Relaxed surfaces of YFe3Al2 (Cmmm)

Miller indices refer to the conventional cell with roughly a = 5.3 Å, b = 8.7 Å, c = 4.1 Å. A slab's termination, or an adsorbate's site, needn't be the most stable one. Unless it was free, the lattice is the bulk crystal's, which may come from another functional.

A (010) slab (6 Al, 9 Fe and 3 Y atoms, net moment 21.7 μB), relaxed in r2SCAN with the first 6 atoms held:
18
Lattice="4.04 0 0 0 5.303 0 0 0 27.3409" pbc="T T F"
Fe 0 2.651 12.134
Al 2.02 1.326 12.965
Al 2.02 3.977 12.965
Fe 0 0 13.797
Fe 2.02 0 15.207
Y 0 2.651 15.207
Fe 0 0 7.859
Al 2.02 1.329 8.52
Al 2.02 3.974 8.52
Fe 0 2.651 9.259
Y 0 0 10.734
Fe 2.02 2.651 10.719
Fe 0 0 16.608
Al 2.02 1.315 17.437
Al 2.02 3.988 17.437
Fe 0 2.651 18.281
Y 0 0 19.588
Fe 2.02 2.651 19.624

A (221) slab (24 Al, 36 Fe and 12 Y atoms, net moment 85.6 μB), relaxed in r2SCAN:
72
Lattice="5.2089 0 0 -0.1898 18.5605 0 0 0 27.2227" pbc="T T F"
Y -0.11 18.406 7.883
Al 2.633 1.612 8.541
Fe 2.602 4.111 8.641
Al 1.242 6.322 8.58
Al 4.944 10.909 8.587
Fe 5.057 13.394 8.582
Al 3.72 15.622 8.589
Fe 3.864 6.294 8.748
Fe 1.142 15.644 8.782
Fe 5.069 8.405 9.072
Fe 2.379 17.673 9.122
Y 0.004 3.495 9.667
Y 2.474 12.826 9.673
Fe 2.664 7.845 10.105
Fe -0.041 17.067 10.3
Fe 1.331 0.641 10.62
Al 3.945 0.643 10.634
Al 1.265 9.927 10.58
Fe 3.88 9.9 10.642
Al 2.555 5.35 10.725
Al 5.058 14.599 10.698
Fe 2.545 2.777 10.924
Fe 5.042 12.057 10.889
Y 0.001 7.023 11.606
Y 2.506 16.302 11.657
Fe 2.67 11.301 12.225
Fe 0.155 2.043 12.264
Fe 1.349 4.147 12.639
Al 3.944 4.13 12.628
Al 2.597 8.761 12.572
Al 1.245 13.413 12.609
Fe 3.855 13.424 12.614
Al -0.1 18.09 12.635
Fe 2.571 6.244 13.05
Fe -0.144 15.557 13.005
Y 2.695 1.289 13.643
Y 0.005 10.536 13.58
Fe 0.129 5.581 14.173
Fe 2.654 14.829 14.218
Fe 1.351 7.678 14.583
Al 3.964 7.695 14.594
Al 2.61 12.295 14.588
Al 1.264 16.973 14.613
Fe 3.863 16.961 14.609
Al 0.103 3.064 14.65
Fe 0.029 0.524 14.998
Fe 2.544 9.782 14.959
Y 2.698 4.802 15.617
Y 0.003 14.083 15.565
Fe 0.155 9.048 16.298
Fe 2.676 18.329 16.334
Al 0.144 6.475 16.498
Al 2.661 15.787 16.525
Al 1.434 1.898 16.643
Fe 4.028 1.925 16.581
Fe 1.368 11.184 16.603
Al 3.963 11.183 16.588
Fe 2.55 13.318 16.923
Fe 0.035 3.981 17.117
Y 0.036 17.56 17.55
Y 2.695 8.33 17.555
Fe 0.13 12.713 18.101
Fe 2.839 3.42 18.151
Fe 1.368 14.742 18.441
Fe 4.045 5.531 18.475
Al 2.965 0.916 18.636
Al 1.458 5.503 18.643
Fe 0.098 7.714 18.582
Al 3.999 14.763 18.634
Fe 2.662 16.991 18.64
Al 0.066 10.214 18.682
Y 2.62 11.979 19.34
